Relaxed structures: I41/a SrWO4(001) on Cmce Bi2TeO6(010)

1 cell of SrWO4(001) on 1 of Bi2TeO6(010), with [010] along [100]; the film is strained by −0.6% and −0.8% in the plane and +0.1% along its normal. The learned potential PET-MAD placed the film on the substrate, for up to three pairs of terminations. DFT then relaxed up to 6 Å on each side of the interface, with the rest of the substrate held and the rest of the film rigid, and the same atoms of each slab alone.

The interface (12 Bi, 64 O, 7 Sr, 6 Te and 7 W atoms), relaxed in r2SCAN+rVV10:
96
Lattice="5.362 0 0 0 5.3732 0 0 0 60.48" pbc="T T F"
O 1.271 0.973 7.392
O 3.954 1.718 7.39
Bi 2.907 0.309 8.441
Bi 0.225 2.377 8.449
O 5.21 0.562 9.714
O 2.529 2.119 9.717
O 4.227 3.772 11.033
O 1.545 4.286 11.032
Te 5.325 0.004 11.523
Te 2.643 2.679 11.524
O 3.744 1.099 11.99
O 1.063 1.587 11.987
O 2.681 3.08 13.36
O 0 4.98 13.36
Bi 0 2.739 14.374
Bi 2.681 5.321 14.374
O 1.341 4.03 15.642
O 4.021 4.03 15.642
O 1.341 1.343 15.681
O 4.021 1.343 15.681
Bi 0 0.052 16.948
Bi 2.681 2.635 16.948
O 2.681 0.393 17.962
O 0 2.293 17.962
O 1.341 4.03 19.343
O 4.021 4.03 19.343
Te 2.681 0 19.784
Te 0 2.687 19.784
O 1.341 1.343 20.226
O 4.021 1.343 20.226
O 0 3.08 21.606
O 2.681 4.98 21.606
Bi 2.681 2.739 22.62
Bi 0 5.321 22.62
O 1.341 1.343 23.926
O 4.021 1.343 23.926
O 1.341 4.03 23.888
O 4.021 4.03 23.888
Bi 2.681 0.052 25.194
Bi 0 2.635 25.194
O 0 0.393 26.208
O 2.681 2.293 26.208
O 4.279 3.808 27.558
O 1.599 4.26 27.572
Te 2.716 2.698 28.03
Te 0.032 5.364 28.038
O 3.828 1.101 28.519
O 1.157 1.585 28.523
O 2.848 3.275 29.809
O 0.144 4.803 29.831
Bi 2.323 5.107 31.014
Bi 5.021 2.94 31.209
O 1.476 3.504 32.061
O 4.031 4.534 32.137
O 1.386 0.376 33.419
O 4.657 2.229 33.439
Sr 2.857 3.829 34.272
W 0.258 1.18 34.511
O 4.364 0.192 35.331
O 1.347 2.186 35.525
O 1.433 4.771 36.205
O 4.268 2.997 36.285
W 0.221 3.839 37.177
Sr 2.905 1.147 37.3
O 1.022 2.648 38.235
O 4.812 5.072 38.207
O 3.734 2.614 39.227
O 2.092 5.078 39.228
Sr 0.232 1.157 40.229
W 2.913 3.845 40.227
O 1.686 3.019 41.23
O 4.146 4.664 41.226
O 1.687 0.333 42.192
O 4.146 1.976 42.194
W 2.914 1.158 43.194
Sr 0.233 3.844 43.192
O 2.093 2.391 44.192
O 3.735 5.301 44.195
O 4.773 2.391 45.154
O 1.053 5.3 45.153
W 0.232 1.158 46.153
Sr 2.913 3.844 46.155
O 4.367 0.333 47.156
O 1.465 1.977 47.152
O 4.336 3.054 48.149
O 1.494 4.629 48.149
Sr 2.914 1.157 49.139
W 0.233 3.843 49.136
O 1.037 2.585 50.113
O 4.789 5.101 50.113
O 3.769 2.546 51.121
O 2.055 5.138 51.114
W 2.91 3.842 52.039
Sr 0.232 1.155 52.087
O 1.722 3.005 53.04
O 4.089 4.687 53.043

The strained slab of I41/a SrWO4(001) alone (28 O, 7 Sr and 7 W atoms), relaxed in r2SCAN+rVV10:
42
Lattice="5.362 0 0 0 5.3732 0 0 0 33.6" pbc="T T F"
O 4.772 2.327 6.965
O 1.079 5.351 6.964
Sr 2.925 3.838 7.913
W 0.245 1.152 7.982
O 4.315 0.284 8.903
O 1.537 2.018 8.904
O 4.354 3.023 9.874
O 1.5 4.652 9.874
Sr 2.927 1.151 10.868
W 0.246 3.837 10.856
O 1.036 2.583 11.85
O 4.819 5.093 11.848
O 3.749 2.606 12.836
O 2.107 5.07 12.837
Sr 0.247 1.149 13.838
W 2.928 3.837 13.836
O 1.701 3.011 14.839
O 4.161 4.656 14.835
O 1.702 0.324 15.8
O 4.162 1.968 15.802
W 2.929 1.15 16.803
Sr 0.248 3.836 16.801
O 2.108 2.383 17.801
O 3.75 5.292 17.804
O 4.788 2.383 18.763
O 1.068 5.292 18.762
W 0.247 1.15 19.762
Sr 2.928 3.836 19.764
O 4.382 0.325 20.765
O 1.48 1.969 20.761
O 4.351 3.046 21.757
O 1.51 4.621 21.758
Sr 2.929 1.149 22.748
W 0.248 3.835 22.744
O 1.052 2.576 23.721
O 4.804 5.093 23.722
O 3.784 2.538 24.73
O 2.07 5.13 24.723
W 2.925 3.834 25.648
Sr 0.247 1.147 25.695
O 1.737 2.997 26.649
O 4.104 4.678 26.651
